Relaxed crystal structures

TmFeAl (Amm2), relaxed in r2SCAN:
{"group": "Amm2", "cell": {"a": 8.639, "b": 5.358, "c": 9.187}, "sites": [["Tm", "4c", 0.176, 0, 0], ["Tm", "4c", 0.3032, 0, 0.3355], ["Fe", "2a", 0, 0, 0.4952], ["Fe", "2b", 0.5, 0, 0.8318], ["Fe", "4d", 0, 0.2338, 0.2595], ["Al", "4c", 0.2382, 0, 0.6726], ["Al", "4e", 0.5, 0.2457, 0.08]]}

YFe3Al2 (Cmmm), relaxed in r2SCAN:
{"group": "Cmmm", "cell": {"a": 5.303, "b": 8.967, "c": 4.04}, "sites": [["Y", "2a", 0, 0, 0], ["Fe", "2c", 0.5, 0, 0.5], ["Fe", "4i", 0, 0.3428, 0], ["Al", "4f", 0.25, 0.25, 0.5]]}

LaFe3Al2 (Cmmm), relaxed in r2SCAN:
{"group": "Cmmm", "cell": {"a": 5.526, "b": 9.1, "c": 4.094}, "sites": [["La", "2a", 0, 0, 0], ["Fe", "2c", 0.5, 0, 0.5], ["Fe", "4i", 0, 0.3439, 0], ["Al", "4f", 0.25, 0.25, 0.5]]}
